Relaxed crystal structures

Li2CuW2O8 (P-1), relaxed in r2SCAN:
{"group": "P-1", "cell": {"a": 4.994, "b": 5.451, "c": 5.874, "alpha": 71.36, "beta": 85.09, "gamma": 66.64}, "sites": [["Li", "2i", 0.4393, 0.0783, 0.2269], ["Cu", "1a", 0, 0, 0], ["W", "2i", 0.2242, 0.5396, 0.6615], ["O", "2i", 0.1598, 0.2928, 0.4306], ["O", "2i", 0.2232, 0.2288, 0.91], ["O", "2i", 0.2603, 0.751, 0.8235], ["O", "2i", 0.355, 0.721, 0.3558]]}

AgBa2WO6 (C2/m), relaxed in r2SCAN:
{"group": "C2/m", "cell": {"a": 10.569, "b": 5.738, "c": 10.459, "beta": 111.76}, "sites": [["Ag", "2a", 0, 0, 0], ["Ag", "2d", 0, 0.5, 0.5], ["Ba", "4i", 0.1112, 0, 0.3668], ["Ba", "4i", 0.3607, 0, 0.1132], ["W", "4i", 0.2642, 0, 0.7448], ["O", "4i", 0.1462, 0, 0.8439], ["O", "4i", 0.408, 0, 0.6765], ["O", "8j", 0.1278, 0.2524, 0.1182], ["O", "8j", 0.1691, 0.2311, 0.6243]]}

LiRuWO6 (R3), relaxed in r2SCAN:
{"group": "R3", "cell": {"a": 5.077, "c": 13.271}, "sites": [["Li", "3a", 0, 0, 0.287], ["Ru", "3a", 0, 0, 0.5062], ["W", "3a", 0, 0, 0.0069], ["O", "9b", 0.0694, 0.3365, 0.0811], ["O", "9b", 0.6663, 0.952, 0.5844]]}
